Relaxed point defects in Ta3VCs4N8 (P-4)

Each is one defect in a periodic cell, named by the atoms that it adds and removes. Nearby atoms may have rearranged, and its site needn't be the most stable one. Unless it was free, the lattice is the bulk crystal's, which may come from another functional.

One N vacancy (Cs16N31Ta12V4, charge +1), loosely relaxed in r2SCAN:
63
Lattice="-12.2927 0 0 0 -12.2927 0 -6.1464 -6.1464 8.7349" pbc="T T T"
Ta -12.28 -12.24 0.005
Cs -3.082 -9.267 0.161
Cs -9.2 -3.082 0.197
N -12.027 -10.558 0.933
N -12.448 -4.398 0.908
N -5.789 -4.537 1.046
N -6.394 -10.689 1.079
N -6.248 -7.6 1.21
N -5.949 -1.456 1.201
N -12.202 -7.491 1.315
N -12.455 -1.321 1.341
Cs -9.258 -6.3 2.175
Ta -12.343 -3.015 2.249
Cs -3.112 -12.452 2.295
Cs -9.262 -12.237 2.262
Ta -12.199 -9.156 2.255
Ta -6.225 -9.187 2.276
Cs -3.089 -6.131 2.29
Ta -6.021 -3.055 2.256
N -13.873 -9.33 3.215
N -4.543 -9.292 3.222
N -10.661 -3.12 3.221
N -7.732 -3.145 3.195
N -10.695 -9.11 3.521
N -13.845 -3.153 3.456
N -4.546 -3.033 3.5
N -7.718 -9.083 3.552
V -9.183 -3.128 4.245
V -3.058 -9.294 4.253
Cs -12.375 -12.25 4.363
Cs -6.188 -12.241 4.363
Cs -12.341 -6.075 4.366
Cs -6.119 -6.049 4.368
V -15.327 -15.409 4.503
V -9.216 -9.193 4.511
N -9.179 -4.692 5.234
N -9.153 -13.914 5.268
N -15.36 -10.78 5.285
N -15.344 -7.795 5.273
N -9.218 -10.654 5.529
N -15.38 -4.62 5.5
N -15.225 -13.959 5.575
Cs -12.13 -15.353 6.441
Ta -9.208 -6.172 6.424
Cs -6.24 -15.288 6.485
Ta -9.297 -12.39 6.46
Ta -15.42 -12.271 6.521
Cs -12.456 -9.222 6.504
Cs -5.946 -9.194 6.483
Ta -15.362 -6.296 6.484
N -10.974 -12.535 7.376
N -17.109 -12.251 7.437
N -7.674 -6.106 7.538
N -10.736 -6.029 7.537
N -16.895 -6.447 7.644
N -13.802 -6.38 7.604
N -7.895 -12.486 7.769
N -14.019 -12.056 7.833
Cs -15.317 -15.446 8.534
Ta -12.278 -18.413 8.731
Ta -12.324 -12.254 8.73
Ta -6.247 -12.238 8.732
Cs -9.187 -9.278 8.663

One N vacancy (Cs16N31Ta12V4, charge +2, atomic moments summing to 0.5 μB), loosely relaxed in r2SCAN:
63
Lattice="-12.2927 0 0 0 -12.2927 0 -6.1464 -6.1464 8.7349" pbc="T T T"
Ta -6.134 -12.254 0.004
Ta -12.281 -12.233 0.01
Cs -3.083 -9.258 0.166
Cs -9.218 -3.097 0.205
N -12.021 -10.556 0.934
N -12.45 -4.399 0.908
N -5.798 -4.523 1.026
N -6.395 -10.677 1.081
N -6.236 -7.591 1.226
N -5.953 -1.442 1.204
N -12.2 -7.491 1.32
N -12.455 -1.318 1.337
Cs -9.26 -6.28 2.145
Cs -9.258 -12.288 2.235
Ta -12.208 -9.157 2.246
Ta -6.024 -3.051 2.248
Ta -12.342 -3.013 2.244
Cs -3.114 -12.449 2.305
Ta -6.212 -9.181 2.277
Cs -3.103 -6.152 2.276
N -13.87 -9.322 3.217
N -4.541 -9.288 3.23
N -7.736 -3.151 3.191
N -10.66 -3.121 3.223
N -13.843 -3.157 3.45
N -10.687 -9.131 3.517
N -4.546 -3.049 3.486
N -7.722 -9.08 3.559
V -9.182 -3.124 4.239
V -3.055 -9.289 4.26
Cs -6.184 -12.257 4.358
Cs -12.372 -12.248 4.373
Cs -12.373 -6.054 4.354
Cs -6.082 -6.033 4.363
V -15.329 -15.411 4.494
V -9.217 -9.256 4.477
N -9.145 -13.924 5.27
N -15.354 -10.772 5.295
N -15.336 -7.792 5.283
N -9.179 -4.682 5.258
N -9.209 -10.69 5.49
N -15.378 -4.621 5.496
N -15.24 -13.956 5.561
Cs -12.148 -15.343 6.437
Ta -9.211 -6.138 6.443
Cs -6.219 -15.273 6.5
Ta -9.292 -12.415 6.466
Ta -15.419 -12.274 6.521
Cs -12.494 -9.237 6.511
Cs -5.911 -9.207 6.489
Ta -15.364 -6.289 6.491
N -10.968 -12.539 7.377
N -17.105 -12.237 7.442
N -7.691 -6.069 7.548
N -10.732 -6.002 7.538
N -16.906 -6.441 7.642
N -13.804 -6.372 7.617
N -7.896 -12.488 7.774
N -14.016 -12.07 7.835
Cs -15.32 -15.445 8.522
Ta -12.319 -12.254 8.729
Ta -6.244 -12.237 8.734
Cs -9.188 -9.301 8.711

One Cs vacancy (Cs15N32Ta12V4, charge -1), loosely relaxed in r2SCAN:
63
Lattice="-12.2927 0 0 0 -12.2927 0 -6.1464 -6.1464 8.7349" pbc="T T T"
Cs -9.175 -9.226 0.007
Ta -6.155 -6.146 0.023
Cs -3.147 -3.027 0.022
N -5.795 -10.778 1.128
N -12.081 -10.744 1.079
N -12.448 -7.695 1.113
N -6.334 -7.697 1.142
N -12.065 -4.621 1.148
N -12.46 -1.569 1.082
N -6.437 -1.53 1.134
N -5.932 -4.619 1.167
Ta -12.281 -9.235 2.249
Cs -3.053 -6.152 2.234
Cs -9.256 -6.119 2.241
Ta -6.112 -9.248 2.251
Ta -12.285 -3.074 2.264
Ta -6.171 -3.065 2.265
Cs -9.528 -12.289 2.472
Cs -2.776 -12.28 2.46
N -7.719 -9.465 3.31
N -13.901 -9.349 3.309
N -10.677 -9.052 3.329
N -13.895 -3.273 3.334
N -10.671 -2.938 3.331
N -4.56 -2.851 3.314
N -4.566 -8.989 3.389
N -7.714 -3.31 3.406
Cs -6.155 -12.292 4.286
V -9.18 -9.216 4.34
V -3.096 -3.066 4.344
V -15.356 -9.179 4.371
Cs -12.313 -6.146 4.438
Cs -6.158 -6.144 4.359
V -9.213 -3.094 4.391
N -8.957 -7.705 5.306
N -15.218 -13.892 5.39
N -9.021 -13.891 5.399
N -15.525 -10.668 5.395
N -9.34 -10.666 5.413
N -15.119 -7.706 5.385
N -15.595 -4.552 5.352
N -9.435 -4.557 5.423
Cs -12.309 -15.064 6.26
Cs -12.3 -9.526 6.255
Cs -6.145 -15.345 6.492
Ta -15.363 -12.282 6.461
Ta -9.233 -12.286 6.474
Cs -6.176 -9.252 6.485
Ta -9.246 -6.177 6.462
Ta -15.364 -6.116 6.464
N -16.927 -12.484 7.556
N -10.752 -12.478 7.633
N -7.706 -12.104 7.626
N -10.796 -6.493 7.558
N -16.926 -6.382 7.55
N -7.712 -5.964 7.596
N -13.84 -5.851 7.61
N -13.871 -12.111 7.659
Cs -9.25 -15.412 8.706
Ta -6.143 -12.288 8.729
Cs -15.344 -9.149 8.708
Ta -12.295 -6.153 8.725
Ta -6.154 -6.155 8.703

One interstitial N atom (Cs16N33Ta12V4, charge +1), loosely relaxed in r2SCAN:
65
Lattice="-12.2927 0 0 0 -12.2927 0 -6.1464 -6.1464 8.7349" pbc="T T T"
Ta -12.308 -12.289 0.046
Ta -6.137 -0.02 0.022
Cs -9.239 -9.288 0.248
Cs -3.14 -2.987 0.203
N -12.757 -7.737 1.01
N -6.025 -7.742 1.097
N -11.954 -4.694 1.116
N -6.544 -4.697 1.106
N -12.346 -1.607 1.098
N -6.362 -1.601 1.088
N -5.779 -10.827 1.226
N -12.178 -10.801 1.263
Cs -9.294 -12.748 1.965
Ta -12.412 -9.166 2.24
Cs -3.074 -6.277 2.24
Ta -12.269 -3.154 2.229
Ta -6.306 -3.148 2.228
Cs -3.02 -12.153 2.297
Ta -6.018 -9.27 2.275
Cs -9.244 -5.915 2.279
N -13.957 -3.324 3.17
N -4.618 -3.204 3.19
N -10.792 -8.743 3.25
N -7.668 -9.488 3.443
N -13.87 -9.348 3.472
N -4.53 -9.111 3.464
N -7.792 -3.073 3.464
N -10.781 -2.978 3.466
N -8.471 -10.653 3.772
V -9.341 -8.918 4.218
V -3.128 -3.193 4.212
Cs -6.081 -12.474 4.328
Cs -12.18 -12.313 4.308
Cs -12.324 -6.129 4.4
Cs -6.099 -6.139 4.357
V -9.29 -15.272 4.489
V -15.352 -9.269 4.509
N -9.015 -10.563 5.139
N -15.361 -13.948 5.176
N -9.003 -7.497 5.225
N -15.467 -4.649 5.285
N -9.249 -13.746 5.474
N -15.468 -10.782 5.492
N -15.206 -7.841 5.594
N -9.374 -4.388 5.593
Cs -12.489 -15.387 6.441
Ta -15.347 -12.485 6.428
Ta -9.17 -12.101 6.446
Cs -6.289 -9.18 6.446
Cs -6.037 -15.434 6.513
Cs -12.265 -9.216 6.493
Ta -15.361 -6.132 6.517
Ta -9.244 -6.075 6.518
N -13.697 -12.535 7.429
N -7.559 -12.017 7.455
N -10.827 -6.434 7.542
N -16.939 -6.143 7.599
N -16.807 -12.707 7.675
N -10.649 -11.907 7.661
N -7.751 -6.008 7.713
N -13.861 -5.853 7.696
Cs -15.454 -9.416 8.437
Cs -9.262 -15.283 8.545
Ta -6.116 -12.351 8.688
Ta -12.27 -12.315 8.69

One interstitial N atom (Cs16N33Ta12V4, charge +3), loosely relaxed in r2SCAN:
65
Lattice="-12.2927 0 0 0 -12.2927 0 -6.1464 -6.1464 8.7349" pbc="T T T"
Cs -9.306 -9.259 0.045
Ta -6.14 -0.093 0.023
Ta -12.263 -12.281 0.053
Cs -3.135 -3.077 0.212
N -12.798 -7.794 0.937
N -6.027 -7.873 0.95
N -6.429 -1.685 1.044
N -12.24 -1.632 1.041
N -6.254 -4.79 1.219
N -12.05 -4.744 1.172
N -5.805 -10.928 1.278
N -12.172 -10.822 1.322
Cs -9.241 -12.624 2.119
Cs -9.218 -5.889 2.135
Cs -2.982 -12.22 2.218
Ta -6.041 -9.31 2.199
Ta -12.475 -9.166 2.223
Ta -12.253 -3.144 2.227
Cs -3.082 -6.211 2.299
Ta -6.253 -3.174 2.257
N -13.917 -3.18 3.212
N -7.893 -9.507 3.269
N -10.862 -8.672 3.305
N -4.589 -3.058 3.253
N -13.967 -9.338 3.398
N -10.738 -3.011 3.438
N -4.663 -9.093 3.468
N -7.777 -3.217 3.456
N -8.065 -10.576 4.08
V -9.434 -8.861 4.213
Cs -5.886 -12.586 4.348
Cs -12.353 -12.39 4.335
V -3.088 -3.104 4.263
Cs -6.073 -6.108 4.377
Cs -12.325 -6.037 4.415
V -9.264 -15.349 4.462
V -15.424 -9.235 4.478
N -9.111 -10.611 4.948
N -9.031 -7.549 5.217
N -15.293 -13.886 5.265
N -15.427 -4.587 5.306
N -9.131 -13.795 5.426
N -15.514 -10.706 5.505
N -15.287 -7.785 5.512
N -9.406 -4.424 5.62
Ta -9.171 -12.18 6.401
Cs -6.129 -15.463 6.509
Cs -12.472 -15.382 6.478
Ta -15.376 -12.39 6.48
Cs -12.396 -9.235 6.503
Cs -6.204 -9.187 6.527
Ta -15.346 -6.096 6.497
Ta -9.232 -6.085 6.555
N -7.614 -11.938 7.432
N -13.777 -12.356 7.549
N -10.705 -12.021 7.51
N -10.751 -6.495 7.625
N -16.881 -6.071 7.644
N -13.795 -5.906 7.621
N -16.863 -12.641 7.685
N -7.693 -6.043 7.666
Cs -15.427 -9.277 8.535
Cs -9.281 -15.298 8.573
Ta -12.244 -12.346 8.68
Ta -6.178 -12.347 8.688

One interstitial N atom (Cs16N33Ta12V4, charge -1), loosely relaxed in r2SCAN:
65
Lattice="-12.2927 0 0 0 -12.2927 0 -6.1464 -6.1464 8.7349" pbc="T T T"
Ta -12.251 -12.308 0.036
Ta -6.148 -6.298 0.018
Cs -3.06 -2.946 0.097
Cs -9.239 -9.189 0.172
N -6.434 -1.829 0.758
N -12.719 -7.812 0.946
N -6.141 -7.966 0.972
N -12.127 -1.677 0.993
N -11.954 -4.779 1.196
N -5.994 -11.076 1.285
N -12.13 -10.87 1.32
N -6.257 -4.893 1.343
Cs -3.121 -12.091 2.163
Ta -6.114 -9.413 2.248
Cs -3.024 -6.179 2.21
Ta -12.162 -3.163 2.219
Ta -6.214 -3.147 2.155
Cs -9.207 -12.341 2.303
Ta -12.332 -9.191 2.252
Cs -9.229 -5.923 2.272
N -4.51 -2.911 3.065
N -13.852 -3.181 3.182
N -7.726 -9.414 3.338
N -10.725 -8.767 3.255
N -13.855 -9.341 3.447
N -4.548 -9.252 3.367
N -7.664 -3.03 3.421
N -10.683 -3 3.453
Cs -12.419 -12.464 4.221
Cs -6.116 -6.286 4.249
V -3.073 -3.037 4.151
V -9.223 -9.045 4.302
Cs -6.122 -12.473 4.419
V -15.37 -9.235 4.428
Cs -12.263 -6.244 4.427
V -9.164 -15.256 4.47
N -9.905 -10.986 4.873
N -8.888 -7.426 5.106
N -15.272 -13.825 5.15
N -15.511 -4.516 5.195
N -9.076 -13.772 5.444
N -15.343 -7.694 5.371
N -15.461 -10.661 5.545
N -9.19 -4.381 5.597
N -9.423 -10.002 5.909
Cs -12.409 -15.401 6.394
Ta -15.373 -12.385 6.441
Ta -9.26 -12.064 6.432
Cs -12.284 -9.45 6.407
Cs -6.254 -9.21 6.423
Ta -15.408 -6.035 6.381
Cs -6.056 -15.498 6.45
Ta -9.178 -6.094 6.476
N -10.833 -6.353 7.448
N -7.603 -11.914 7.487
N -16.966 -6.019 7.494
N -13.867 -5.852 7.523
N -16.91 -12.696 7.556
N -13.813 -12.414 7.564
N -10.689 -12.339 7.699
N -7.758 -6.112 7.788
Cs -9.27 -15.221 8.508
Cs -15.422 -9.141 8.508
Ta -12.348 -6.267 8.632
Ta -6.158 -12.359 8.668

One interstitial N atom (Cs16N33Ta12V4, charge +2, atomic moments summing to 0.7 μB), loosely relaxed in r2SCAN:
65
Lattice="-12.2927 0 0 0 -12.2927 0 -6.1464 -6.1464 8.7349" pbc="T T T"
Ta -6.162 -0.033 0.016
Ta -12.327 -12.265 0.073
Cs -9.269 -9.251 0.172
Cs -3.157 -2.994 0.212
N -12.702 -7.79 0.975
N -12.328 -1.626 1.05
N -6.009 -7.754 1.086
N -12.012 -4.715 1.084
N -6.506 -4.697 1.092
N -6.357 -1.602 1.1
N -5.774 -10.828 1.197
N -12.148 -10.84 1.366
Cs -9.292 -12.683 2.028
Ta -6.011 -9.279 2.243
Cs -3.039 -6.259 2.245
Cs -9.259 -5.905 2.249
Ta -12.277 -3.166 2.197
Ta -6.301 -3.156 2.231
Cs -3.027 -12.133 2.268
Ta -12.385 -9.164 2.27
N -13.957 -3.303 3.155
N -4.622 -3.199 3.211
N -10.762 -8.707 3.298
N -7.76 -9.489 3.372
N -10.774 -3.023 3.418
N -13.869 -9.27 3.48
N -4.561 -9.137 3.457
N -7.803 -3.11 3.453
N -8.199 -10.696 3.943
V -3.117 -3.183 4.214
Cs -5.951 -12.577 4.344
Cs -12.263 -12.391 4.317
V -9.32 -8.853 4.267
Cs -6.068 -6.141 4.326
Cs -12.346 -6.11 4.414
V -9.304 -15.292 4.462
V -15.362 -9.256 4.508
N -9.04 -10.553 5.074
N -15.338 -13.939 5.177
N -8.965 -7.484 5.257
N -15.435 -4.64 5.292
N -9.286 -13.741 5.416
N -15.434 -10.769 5.483
N -15.286 -7.84 5.604
N -9.394 -4.379 5.609
Ta -15.33 -12.471 6.426
Ta -9.18 -12.134 6.421
Cs -6.074 -15.466 6.492
Cs -12.478 -15.399 6.475
Cs -12.311 -9.232 6.49
Cs -6.229 -9.197 6.487
Ta -15.399 -6.121 6.527
Ta -9.264 -6.04 6.559
N -13.694 -12.529 7.441
N -7.565 -12.075 7.403
N -10.883 -6.441 7.488
N -10.644 -11.929 7.632
N -17.008 -6.07 7.565
N -16.8 -12.679 7.661
N -13.915 -5.883 7.736
N -7.825 -5.934 7.812
Cs -15.433 -9.371 8.479
Cs -9.253 -15.243 8.557
Ta -6.12 -12.378 8.66
Ta -12.255 -12.321 8.682

One interstitial V atom (Cs16N32Ta12V5, charge +3), loosely relaxed in r2SCAN:
65
Lattice="-12.2927 0 0 0 -12.2927 0 -6.1464 -6.1464 8.7349" pbc="T T T"
Cs -3.111 -3.192 0.006
Cs -3.178 -9.071 0.098
Ta -12.009 -12.094 0.294
N -12.562 -7.743 0.941
N -6.334 -10.773 1.024
N -6.269 -7.749 1.003
N -12.338 -4.577 0.957
N -5.872 -4.663 1.079
N -6.144 -1.57 1.129
N -12.161 -1.445 1.237
N -11.409 -10.703 1.71
Cs -9.274 -6.145 2.038
Ta -6.391 -9.26 2.147
Cs -8.936 -12.888 2.153
Cs -3.129 -12.398 2.157
Ta -12.244 -3.123 2.217
Ta -6.06 -3.141 2.237
Ta -12.39 -9.051 2.308
Cs -2.988 -6.086 2.354
V -9.95 -10.264 2.997
N -8.29 -9.313 2.962
N -14.068 -9.283 3.179
N -4.859 -9.268 3.342
N -10.647 -3.316 3.308
N -7.705 -3.246 3.275
N -13.814 -3.125 3.336
N -4.504 -3.043 3.375
N -10.862 -8.687 3.58
V -3.284 -9.268 4.267
Cs -6.088 -6.133 4.27
V -9.165 -3.207 4.332
Cs -12.528 -12.486 4.362
Cs -6.043 -12.235 4.372
V -15.299 -3.109 4.381
Cs -12.142 -5.97 4.525
V -9.25 -8.894 4.576
N -9.602 -10.756 4.847
N -9.18 -13.896 5.225
N -15.518 -10.74 5.283
N -15.543 -7.802 5.312
N -15.223 -13.929 5.425
N -15.334 -4.617 5.387
N -9.086 -4.578 5.494
N -8.69 -7.741 5.811
Ta -9.318 -12.282 6.214
Cs -6.204 -15.337 6.373
Ta -15.404 -12.293 6.443
Cs -12.46 -9.278 6.39
Ta -15.328 -6.233 6.443
Cs -12.181 -15.372 6.503
Cs -6.033 -9.088 6.675
Ta -8.931 -6.012 6.772
N -7.75 -12.063 7.304
N -10.835 -12.424 7.362
N -13.644 -6.366 7.362
N -16.979 -12.385 7.533
N -13.903 -12.078 7.631
N -16.737 -6.141 7.781
N -10.549 -6.131 7.77
N -7.5 -17.929 8.03
Cs -15.343 -15.352 8.351
Ta -12.285 -12.299 8.645
Ta -6.287 -12.276 8.566
Cs -15.32 -9.379 8.606
Ta -12.244 -6.211 8.672

One interstitial V atom (Cs16N32Ta12V5, charge +2, atomic moments summing to 2.6 μB), loosely relaxed in r2SCAN:
65
Lattice="-12.2927 0 0 0 -12.2927 0 -6.1464 -6.1464 8.7349" pbc="T T T"
Cs -3.162 -9.07 0.13
Ta -12.067 -12.122 0.233
N -12.412 -4.545 0.939
N -6.272 -7.751 1.015
N -12.545 -7.694 0.983
N -6.425 -10.802 1.052
N -5.785 -4.684 1.129
N -6.064 -1.583 1.111
N -12.234 -1.443 1.232
N -11.569 -10.695 1.584
Cs -8.895 -12.877 2.12
Cs -9.278 -6.195 2.056
Cs -3.111 -12.403 2.158
Ta -6.388 -9.264 2.176
Ta -12.271 -3.112 2.21
Ta -6.019 -3.135 2.246
Ta -12.374 -9.033 2.33
Cs -2.985 -6.062 2.365
V -9.992 -10.434 2.85
N -8.146 -9.23 3.14
N -14.072 -9.271 3.188
N -10.635 -3.313 3.245
N -7.691 -3.223 3.238
N -4.812 -9.3 3.313
N -13.807 -3.115 3.37
N -4.502 -3.007 3.431
N -10.868 -8.691 3.577
V -3.265 -9.273 4.266
Cs -6.127 -6.154 4.259
V -9.165 -3.182 4.282
V -15.284 -15.39 4.42
Cs -12.474 -12.448 4.352
Cs -6.059 -12.214 4.383
Cs -12.144 -5.976 4.511
V -9.251 -8.927 4.562
N -9.498 -10.682 5.027
N -9.207 -13.881 5.166
N -15.489 -10.751 5.287
N -15.562 -7.792 5.3
N -15.318 -4.614 5.41
N -9.1 -4.569 5.437
N -15.179 -13.94 5.487
N -8.768 -7.742 5.781
Ta -9.308 -12.284 6.224
Cs -6.229 -15.335 6.383
Cs -12.467 -9.283 6.393
Ta -15.335 -6.248 6.444
Cs -12.159 -15.355 6.514
Ta -15.375 -12.28 6.472
Cs -6.062 -9.117 6.613
Ta -8.984 -6.001 6.711
N -7.73 -12.152 7.311
N -10.82 -12.449 7.391
N -13.662 -6.411 7.381
N -16.949 -12.35 7.563
N -13.883 -12.036 7.665
N -10.587 -6.031 7.736
N -16.754 -6.184 7.761
N -7.534 -5.657 7.946
Cs -15.333 -15.375 8.403
Ta -6.276 -12.269 8.579
Cs -15.364 -9.408 8.617
Ta -12.261 -12.298 8.674
Cs -9.257 -9.342 8.665
Ta -12.255 -6.201 8.677

N in place of one Cs atom (Cs15N33Ta12V4, charge -2), loosely relaxed in r2SCAN:
64
Lattice="-12.2927 0 0 0 -12.2927 0 -6.1464 -6.1464 8.7349" pbc="T T T"
Cs -9.213 -9.269 0.069
N -6.085 -1.946 0.424
N -12.461 -10.73 0.906
N -6.028 -10.591 0.9
N -12.555 -7.668 1.033
N -12.111 -4.603 1.107
N -6.196 -4.649 1.074
N -6.26 -7.611 1.181
N -12.601 -1.524 1.195
N -6.275 -13.31 1.673
Ta -12.421 -9.243 2.116
Cs -9.264 -12.458 2.239
Cs -3.027 -12.438 2.248
Ta -6.189 -9.225 2.201
Cs -2.933 -6.133 2.152
Cs -9.222 -6.024 2.21
Ta -6.211 -2.998 2.156
Ta -12.373 -3.104 2.283
N -7.883 -3.18 3.148
N -7.837 -9.388 3.229
N -10.776 -9.242 3.163
N -13.973 -9.303 3.27
N -4.636 -3.155 3.282
N -4.638 -9.193 3.386
N -13.964 -3.401 3.364
N -10.824 -2.927 3.435
V -9.32 -9.283 4.243
Cs -6.025 -6.099 4.169
Cs -6.082 -12.202 4.345
V -3.186 -3.183 4.34
V -9.244 -3.078 4.313
V -3.131 -9.243 4.36
Cs -12.257 -11.877 4.541
Cs -12.263 -6.682 4.588
N -15.389 -13.911 5.253
N -9.383 -10.768 5.285
N -9.293 -7.782 5.267
N -9.205 -4.605 5.28
N -9.026 -13.94 5.409
N -15.484 -10.736 5.391
N -15.355 -7.736 5.383
N -15.701 -4.56 5.494
Cs -12.379 -15.386 6.283
Ta -15.31 -12.381 6.424
Ta -9.11 -12.307 6.438
Cs -6.201 -9.168 6.436
Ta -9.106 -6.188 6.364
Cs -6.21 -15.357 6.48
Ta -15.352 -6.159 6.526
N -7.38 -6.265 7.22
N -13.628 -12.364 7.347
N -7.428 -12.063 7.337
N -13.629 -5.939 7.356
N -10.474 -6.04 7.714
N -16.665 -12.524 7.784
N -10.487 -12.41 7.785
N -16.631 -6.36 7.96
Cs -14.984 -9.3 8.311
Cs -9.588 -9.263 8.341
Ta -12.178 -6.137 8.628
Cs -9.385 -15.444 8.675
Ta -18.346 -12.272 8.675
Ta -12.212 -12.308 8.678
Ta -6.122 -6.236 8.686

N in place of one Ta atom (Cs16N33Ta11V4, charge +2, atomic moments summing to 1.4 μB), loosely relaxed in r2SCAN:
64
Lattice="-12.2927 0 0 0 -12.2927 0 -6.1464 -6.1464 8.7349" pbc="T T T"
Ta -0.018 -6.142 0.017
Cs -3.155 -9.141 0.118
Cs -9.169 -3.151 0.137
N -12.301 -11.091 0.867
N -12.294 -1.204 0.886
N -6.209 -10.757 1.138
N -12.221 -7.805 1.062
N -5.888 -4.599 1.104
N -12.375 -4.482 1.068
N -6.086 -1.525 1.119
N -6.334 -7.672 1.172
Ta -12.271 -9.438 2.089
Ta -12.299 -2.845 2.098
Cs -3.05 -12.355 2.191
Cs -9.28 -12.275 2.194
Ta -6.208 -9.22 2.294
Cs -9.258 -6.275 2.306
Cs -3.052 -6.038 2.29
Ta -6.067 -3.076 2.256
N -13.86 -9.273 3.216
N -10.715 -3.025 3.223
N -10.749 -9.32 3.295
N -4.542 -9.148 3.304
N -7.74 -3.18 3.25
N -13.828 -2.95 3.31
N -4.52 -3.03 3.43
N -7.763 -9.256 3.459
V -3.066 -9.162 4.317
Cs -6.153 -6.129 4.277
V -9.201 -3.135 4.293
V -15.321 -15.355 4.426
Cs -6.156 -12.323 4.367
V -9.276 -9.235 4.434
Cs -12.28 -6.149 4.366
Cs -12.3 -12.287 4.458
N -9.148 -13.919 5.278
N -15.371 -10.656 5.311
N -15.294 -13.88 5.447
N -15.465 -7.676 5.441
N -9.11 -4.611 5.429
N -9.312 -10.705 5.455
N -9.165 -7.727 5.514
N -15.428 -4.569 5.511
Cs -12.144 -15.397 6.41
Ta -9.233 -12.38 6.454
Ta -15.38 -12.218 6.467
Cs -12.393 -9.186 6.469
Cs -6.097 -9.188 6.528
Cs -6.207 -15.42 6.556
Ta -15.586 -6.148 6.647
Ta -8.994 -6.13 6.638
N -10.8 -12.558 7.546
N -7.712 -12.36 7.635
N -16.948 -12.186 7.576
N -13.866 -12.103 7.636
N -13.945 -6.187 7.662
N -10.624 -6.06 7.674
N -7.351 -6.14 7.848
N -17.238 -6.143 7.865
Cs -15.259 -15.293 8.604
Cs -9.266 -9.28 8.614
Ta -12.294 -12.302 8.733
N -6.156 -6.153 8.732
Ta -12.29 -6.136 8.719

N in place of one Ta atom (Cs16N33Ta11V4, charge +4), loosely relaxed in r2SCAN:
64
Lattice="-12.2927 0 0 0 -12.2927 0 -6.1464 -6.1464 8.7349" pbc="T T T"
Cs -3.158 -9.157 0.041
Ta -6.141 -6.155 0
Ta -12.288 -6.143 0.027
Cs -9.166 -3.141 0.045
N -12.304 -11.097 0.847
N -12.293 -1.197 0.883
N -6.149 -10.77 1.13
N -12.275 -7.81 1.066
N -6.256 -7.702 1.133
N -12.313 -4.472 1.07
N -6.132 -1.537 1.113
N -6.073 -4.621 1.164
Ta -12.284 -9.449 2.08
Ta -12.288 -2.824 2.087
Cs -9.29 -12.308 2.182
Cs -3.042 -12.326 2.19
Ta -6.173 -9.227 2.28
Cs -9.238 -6.212 2.285
Cs -3.051 -6.133 2.279
Ta -6.121 -3.064 2.275
N -13.86 -9.298 3.234
N -10.753 -9.31 3.273
N -4.535 -9.159 3.332
N -7.773 -3.132 3.317
N -13.84 -2.959 3.282
N -10.736 -3.001 3.262
N -7.765 -9.209 3.409
N -4.533 -3.053 3.397
V -3.059 -9.178 4.343
Cs -6.135 -6.146 4.299
V -9.243 -3.121 4.347
Cs -12.267 -12.287 4.427
Cs -6.129 -12.296 4.367
V -9.271 -9.215 4.391
Cs -12.256 -6.124 4.367
V -15.34 -3.095 4.388
N -15.372 -10.667 5.338
N -15.297 -13.902 5.394
N -9.209 -13.927 5.354
N -9.28 -10.685 5.406
N -15.467 -7.69 5.466
N -9.131 -7.707 5.472
N -15.444 -4.585 5.488
N -9.131 -4.607 5.458
Cs -12.262 -15.394 6.451
Ta -15.363 -12.257 6.456
Ta -9.2 -12.321 6.461
Cs -12.348 -9.179 6.451
Cs -6.145 -9.185 6.539
Cs -6.193 -15.432 6.56
Ta -8.978 -6.14 6.649
Ta -15.597 -6.142 6.654
N -10.733 -12.425 7.603
N -7.652 -12.297 7.594
N -16.888 -12.239 7.629
N -13.817 -12.187 7.574
N -13.953 -6.164 7.659
N -10.615 -6.113 7.677
N -7.345 -6.157 7.847
N -17.248 -6.129 7.881
Cs -15.304 -15.286 8.692
Cs -9.271 -9.265 8.691
Ta -12.293 -6.152 8.708
N -6.16 -6.156 8.731

N in place of one Ta atom (Cs16N33Ta11V4, charge -2), loosely relaxed in r2SCAN:
64
Lattice="-12.2927 0 0 0 -12.2927 0 -6.1464 -6.1464 8.7349" pbc="T T T"
Ta -6.232 -6.239 0.04
Cs -2.842 -3.034 0.017
Ta -12.314 -12.053 0.143
Ta -12.389 -6.331 0.145
Cs -9.469 -9.186 0.406
N -6.438 -1.558 1.036
N -5.783 -10.79 1.075
N -5.922 -4.628 1.07
N -12.642 -10.416 1.193
N -12.674 -8 1.151
N -12.257 -1.407 1.212
N -6.488 -7.678 1.289
N -12.204 -4.728 1.271
N -13.035 -9.208 1.784
Ta -6.143 -3.076 2.183
Cs -9.136 -12.371 2.31
Cs -3.097 -12.262 2.279
Ta -6.087 -9.3 2.286
Cs -3.074 -6.077 2.257
Cs -9.186 -6.014 2.334
Ta -12.239 -3.049 2.286
N -13.824 -9.196 2.923
N -4.523 -2.845 3.219
N -4.467 -9.036 3.303
N -7.679 -3.259 3.342
N -13.852 -3.04 3.344
N -10.346 -9.204 3.359
N -10.653 -2.988 3.385
N -7.501 -9.713 3.508
Cs -12.219 -11.727 4.097
V -15.184 -9.152 4.21
Cs -12.203 -6.757 4.153
V -3.087 -15.283 4.311
Cs -6.122 -6.177 4.347
V -9.148 -15.359 4.406
Cs -6.159 -12.385 4.44
V -9.079 -9.308 4.43
N -15.316 -10.685 5.291
N -15.185 -7.659 5.338
N -8.89 -7.649 5.302
N -15.529 -4.51 5.282
N -15.343 -13.837 5.382
N -8.94 -13.838 5.351
N -9.247 -4.5 5.479
N -9.471 -10.702 5.637
Cs -12.415 -15.371 6.303
Cs -6.074 -9.236 6.358
Ta -15.374 -6.042 6.449
Cs -6.078 -15.412 6.479
Ta -15.442 -12.243 6.476
Ta -9.162 -6.179 6.478
Ta -9.289 -12.348 6.573
Cs -12.193 -9.323 6.768
N -10.752 -6.498 7.54
N -13.803 -5.842 7.532
N -10.885 -12.726 7.609
N -17.062 -12.422 7.578
N -13.962 -12.165 7.698
N -7.656 -6.093 7.688
N -16.893 -5.977 7.699
N -7.815 -12.174 7.825
Cs -9.251 -15.409 8.674
Cs -15.422 -9.153 8.67
Ta -12.273 -6.146 8.664
